Relaxed surfaces of VC (Fm-3m)

Miller indices refer to the conventional cell with roughly a = 4.1 Å. A slab's termination, or an adsorbate's site, needn't be the most stable one. Unless it was free, the lattice is the bulk crystal's, which may come from another functional.

A (100) slab with H added as an adsorbate (C25HV25), relaxed in r2SCAN with the first 30 atoms held:
51
Lattice="2.9306 5.8611 0 -5.8611 2.9306 0 0 0 22.8489" pbc="T T F"
C -1.465 1.465 5.985
C -4.396 4.396 5.985
C -1.465 4.396 5.985
C 1.465 4.396 5.985
C -1.465 7.326 5.985
V 0 0 6.157
V -2.931 2.931 6.157
V 0 2.931 6.157
V -2.931 5.861 6.157
V 0 5.861 6.157
C 0 0 8.086
V -1.465 1.465 8.126
C -2.931 2.931 8.086
C 0 2.931 8.086
V -4.396 4.396 8.126
V -1.465 4.396 8.126
V 1.465 4.396 8.126
C -2.931 5.861 8.086
C 0 5.861 8.086
V -1.465 7.326 8.126
V 0 0 10.174
C -1.465 1.465 10.174
V -2.931 2.931 10.174
V 0 2.931 10.174
C -4.396 4.396 10.174
C -1.465 4.396 10.174
C 1.465 4.396 10.174
V -2.931 5.861 10.174
V 0 5.861 10.174
C -1.465 7.326 10.174
V -4.395 4.396 12.139
V -1.458 1.475 12.217
V -1.471 4.387 12.217
V 1.475 4.39 12.217
V -1.475 7.333 12.217
C 0.001 0.006 12.26
C -2.936 2.931 12.26
C 0.006 2.93 12.26
C -2.931 5.855 12.26
C 0 5.861 12.257
V -2.912 2.897 14.186
V -0.018 2.965 14.186
V 2.897 5.843 14.186
V -2.896 5.88 14.186
V 0.001 5.862 14.179
C -1.481 1.475 14.373
C -1.449 4.387 14.373
C 1.475 4.412 14.373
C -1.474 7.311 14.373
C -4.395 4.397 14.726
H -4.395 4.396 15.837
